Relaxed structures: ZrPd2Sn

In ZrPd2Sn, every Zr atom was replaced by Li, Mg, Ti or Y. Each began in the structure of ZrPd2Sn, and the atoms and the lattice relaxed within its symmetry.

ZrPd2Sn (Fm-3m), relaxed in LDA (VASP):
{"group": "Fm-3m", "cell": {"a": 6.504}, "sites": [["Pd", "8c", 0.25, 0.25, 0.25], ["Sn", "4b", 0, 0, 0.5], ["Zr", "4a", 0, 0, 0]]}

ZrPd2Sn (Fm-3m), relaxed in BEEF-vdW (VASP):
{"group": "Fm-3m", "cell": {"a": 6.667}, "sites": [["Pd", "8c", 0.25, 0.25, 0.25], ["Sn", "4b", 0, 0, 0.5], ["Zr", "4a", 0, 0, 0]]}

ZrPd2Sn (Fm-3m), relaxed in LAK (VASP):
{"group": "Fm-3m", "cell": {"a": 6.718}, "sites": [["Pd", "8c", 0.25, 0.25, 0.25], ["Sn", "4b", 0, 0, 0.5], ["Zr", "4a", 0, 0, 0]]}

LiPd2Sn (Fm-3m), relaxed in BEEF-vdW (VASP):
{"group": "Fm-3m", "cell": {"a": 6.396}, "sites": [["Li", "4a", 0, 0, 0], ["Pd", "8c", 0.25, 0.25, 0.25], ["Sn", "4b", 0, 0, 0.5]]}

LiPd2Sn (Fm-3m), relaxed in LAK (VASP):
{"group": "Fm-3m", "cell": {"a": 6.448}, "sites": [["Li", "4a", 0, 0, 0], ["Pd", "8c", 0.25, 0.25, 0.25], ["Sn", "4b", 0, 0, 0.5]]}

MgPd2Sn (Fm-3m), relaxed in r2SCAN (our DFT code):
{"group": "Fm-3m", "cell": {"a": 6.442}, "sites": [["Mg", "4a", 0, 0, 0], ["Pd", "8c", 0.25, 0.25, 0.25], ["Sn", "4b", 0, 0, 0.5]]}

MgPd2Sn (Fm-3m), relaxed in PBEsol (our DFT code):
{"group": "Fm-3m", "cell": {"a": 6.41}, "sites": [["Mg", "4a", 0, 0, 0], ["Pd", "8c", 0.25, 0.25, 0.25], ["Sn", "4b", 0, 0, 0.5]]}

MgPd2Sn (Fm-3m), relaxed in LDA (VASP):
{"group": "Fm-3m", "cell": {"a": 6.355}, "sites": [["Mg", "4a", 0, 0, 0], ["Pd", "8c", 0.25, 0.25, 0.25], ["Sn", "4b", 0, 0, 0.5]]}

MgPd2Sn (Fm-3m), relaxed in BEEF-vdW (VASP):
{"group": "Fm-3m", "cell": {"a": 6.548}, "sites": [["Mg", "4a", 0, 0, 0], ["Pd", "8c", 0.25, 0.25, 0.25], ["Sn", "4b", 0, 0, 0.5]]}

MgPd2Sn (Fm-3m), relaxed in LAK (VASP):
{"group": "Fm-3m", "cell": {"a": 6.564}, "sites": [["Mg", "4a", 0, 0, 0], ["Pd", "8c", 0.25, 0.25, 0.25], ["Sn", "4b", 0, 0, 0.5]]}

MgPd2Sn (Fm-3m), relaxed in HSE06 (our DFT code):
{"group": "Fm-3m", "cell": {"a": 6.443}, "sites": [["Mg", "4a", 0, 0, 0], ["Pd", "8c", 0.25, 0.25, 0.25], ["Sn", "4b", 0, 0, 0.5]]}

TiPd2Sn (Fm-3m), relaxed in BEEF-vdW (VASP):
{"group": "Fm-3m", "cell": {"a": 6.5}, "sites": [["Pd", "8c", 0.25, 0.25, 0.25], ["Sn", "4b", 0, 0, 0.5], ["Ti", "4a", 0, 0, 0]]}

TiPd2Sn (Fm-3m), relaxed in LAK (VASP):
{"group": "Fm-3m", "cell": {"a": 6.537}, "sites": [["Pd", "8c", 0.25, 0.25, 0.25], ["Sn", "4b", 0, 0, 0.5], ["Ti", "4a", 0, 0, 0]]}

TiPd2Sn (Fm-3m), relaxed in HSE06 (our DFT code):
{"group": "Fm-3m", "cell": {"a": 6.406}, "sites": [["Pd", "8c", 0.25, 0.25, 0.25], ["Sn", "4b", 0, 0, 0.5], ["Ti", "4a", 0, 0, 0]]}

YPd2Sn (Fm-3m), relaxed in BEEF-vdW (VASP):
{"group": "Fm-3m", "cell": {"a": 6.836}, "sites": [["Pd", "8c", 0.25, 0.25, 0.25], ["Sn", "4b", 0, 0, 0.5], ["Y", "4a", 0, 0, 0]]}

LiPd2Sn (Fm-3m), held on the lattice of ZrPd2Sn, relaxed in r2SCAN (our DFT code):
{"group": "Fm-3m", "cell": {"a": 6.592}, "sites": [["Li", "4a", 0, 0, 0], ["Pd", "8c", 0.25, 0.25, 0.25], ["Sn", "4b", 0, 0, 0.5]]}

LiPd2Sn (Fm-3m), held on the lattice of ZrPd2Sn, relaxed in PBEsol (our DFT code):
{"group": "Fm-3m", "cell": {"a": 6.546}, "sites": [["Li", "4a", 0, 0, 0], ["Pd", "8c", 0.25, 0.25, 0.25], ["Sn", "4b", 0, 0, 0.5]]}

LiPd2Sn (Fm-3m), held on the lattice of ZrPd2Sn, relaxed in LDA (VASP):
{"group": "Fm-3m", "cell": {"a": 6.504}, "sites": [["Li", "4a", 0, 0, 0], ["Pd", "8c", 0.25, 0.25, 0.25], ["Sn", "4b", 0, 0, 0.5]]}

LiPd2Sn (Fm-3m), held on the lattice of ZrPd2Sn, relaxed in BEEF-vdW (VASP):
{"group": "Fm-3m", "cell": {"a": 6.667}, "sites": [["Li", "4a", 0, 0, 0], ["Pd", "8c", 0.25, 0.25, 0.25], ["Sn", "4b", 0, 0, 0.5]]}

LiPd2Sn (Fm-3m), held on the lattice of ZrPd2Sn, relaxed in LAK (VASP):
{"group": "Fm-3m", "cell": {"a": 6.718}, "sites": [["Li", "4a", 0, 0, 0], ["Pd", "8c", 0.25, 0.25, 0.25], ["Sn", "4b", 0, 0, 0.5]]}

LiPd2Sn (Fm-3m), held on the lattice of ZrPd2Sn, relaxed in HSE06 (our DFT code):
{"group": "Fm-3m", "cell": {"a": 6.581}, "sites": [["Li", "4a", 0, 0, 0], ["Pd", "8c", 0.25, 0.25, 0.25], ["Sn", "4b", 0, 0, 0.5]]}
